Relaxed structures from a DFT study of As on Ge's site next to a vacancy of Ge in GeO2 (P42/mnm)

They can include metastable forms and reference structures, such as a clean host or a free molecule. Learned potentials proposed many of the starting structures, and made any amorphous part.

A periodic cell (AsGe46O96, charge -3), relaxed in HSEsol:
143
Lattice="0 8.7437 8.5478 8.7437 0 -8.5478 0 8.7437 -8.5478" pbc="T T T"
O 7.369 7.401 -14.231
O 7.891 9.596 -12.834
O 7.406 7.4 -11.399
Ge 4.375 8.748 -11.382
O 5.712 10.084 -11.398
O 7.403 11.775 -11.398
Ge 8.739 13.112 -11.382
O 7.899 5.226 -9.97
Ge 6.565 6.565 -9.968
O 5.268 7.926 -9.986
O 3.553 9.641 -9.986
O 7.897 9.59 -9.981
Ge 6.557 10.93 -9.958
O 5.218 12.269 -9.981
O 7.846 13.934 -9.986
O 3.064 7.436 -8.668
O 7.413 3.042 -8.561
O 5.735 5.715 -8.555
Ge 4.328 8.7 -8.551
Ge 4.353 4.39 -8.489
O 7.424 7.407 -8.544
Ge 0.018 8.725 -8.489
O 5.707 10.08 -8.546
O 7.408 11.78 -8.546
O 7.842 0.901 -7.114
Ge 6.557 2.186 -7.119
O 5.272 3.471 -7.114
O 3.581 5.162 -7.119
O 7.902 5.228 -7.119
Ge 6.538 6.569 -7.12
O 5.241 7.912 -7.133
O 0.79 7.954 -7.119
O 3.539 9.614 -7.133
O 7.901 9.587 -7.123
Ge 2.197 10.91 -7.12
Ge 6.557 10.93 -7.117
O 5.214 12.273 -7.123
O 7.874 13.948 -7.133
Ge 6.577 15.29 -7.12
O 5.698 1.326 -5.679
O 3.029 2.998 -5.683
O 7.417 3.046 -5.679
Ge 4.344 4.4 -5.731
O 5.745 5.715 -5.683
O 7.426 7.41 -5.697
Ge 0.027 8.716 -5.731
Ge 4.317 8.69 -5.689
O 1.342 10.118 -5.683
O 5.706 10.078 -5.695
O 3.038 11.798 -5.697
O 7.409 11.781 -5.696
Ge 4.371 13.116 -5.694
O 5.689 14.449 -5.697
O 1.277 5.65 -5.614
O 3.094 7.466 -5.614
Ge 2.186 6.558 -4.44
Ge 6.557 2.186 -4.274
O 5.223 3.52 -4.286
O 3.539 5.205 -4.274
O 7.915 5.237 -4.26
Ge 6.56 6.574 -4.268
O 0.832 7.911 -4.273
O 7.901 9.586 -4.26
Ge 2.202 10.933 -4.268
Ge 6.557 10.93 -4.276
O 0.865 12.288 -4.26
O 5.214 12.273 -4.26
O 3.518 13.969 -4.26
Ge 6.555 15.285 -4.268
O 5.199 16.622 -4.26
O 5.288 7.937 -4.244
O 3.565 9.66 -4.244
O 7.827 13.922 -4.244
Ge 2.186 15.302 -4.243
O 3.028 3.035 -2.852
Ge 0.017 4.39 -2.853
Ge 4.37 4.374 -2.872
O 1.338 5.71 -2.861
O 5.708 5.716 -2.852
O 3.033 7.406 -2.861
Ge 0.001 8.742 -2.872
Ge 4.354 8.726 -2.853
O 1.344 10.081 -2.852
O 7.426 7.398 -2.834
O 5.713 10.085 -2.833
O 3.025 11.798 -2.834
O 7.402 11.774 -2.833
Ge 4.368 13.119 -2.828
O 1.354 14.47 -2.799
O 5.689 14.462 -2.834
O 3.017 16.133 -2.799
Ge 2.186 6.558 -1.471
Ge 2.192 2.193 -1.42
O 0.853 3.527 -1.422
O 3.526 5.218 -1.432
Ge 6.55 6.551 -1.42
O 0.845 7.898 -1.432
O 5.216 7.89 -1.422
O 3.518 9.589 -1.422
O 7.913 9.574 -1.4
Ge 2.179 10.922 -1.42
Ge 6.557 10.93 -1.42
O 0.818 12.219 -1.439
O 5.202 12.285 -1.4
O 3.506 13.981 -1.414
O 0.865 16.622 -1.414
As 2.186 15.302 -1.277
O 1.307 14.423 -0.12
O 1.342 1.364 -0.007
O 3.035 3.053 0.004
Ge 0.001 4.374 0.002
Ge 4.37 4.374 -0.005
O 1.34 5.712 -0.007
O 5.69 5.708 0.004
O 3.031 7.403 -0.007
O 7.38 7.401 -0.007
Ge 0.001 8.742 -0.005
Ge 4.37 8.742 0.002
O 1.336 10.063 0.004
O 5.702 10.074 -0.013
O 3.029 11.752 -0.007
Ge 0.043 13.159 -0.003
O 0.856 3.53 1.429
O 3.517 5.226 1.427
Ge 2.186 6.558 1.421
O 0.854 7.889 1.427
O 5.213 7.888 1.429
O 3.515 9.585 1.429
Ge 2.174 10.949 1.428
O 0.832 12.246 1.415
Ge 0 4.372 2.856
O 1.34 5.713 2.862
O 3.031 7.403 2.862
Ge 0 8.743 2.854
Ge 4.372 8.744 2.856
O 1.333 10.061 2.851
Ge 0.054 13.17 2.858
O 0.853 7.891 4.288
O 3.506 9.572 4.288
Ge 2.169 10.927 4.28
O 0.806 12.2 4.304
Ge 0.003 8.741 5.719
O 1.346 10.061 5.714
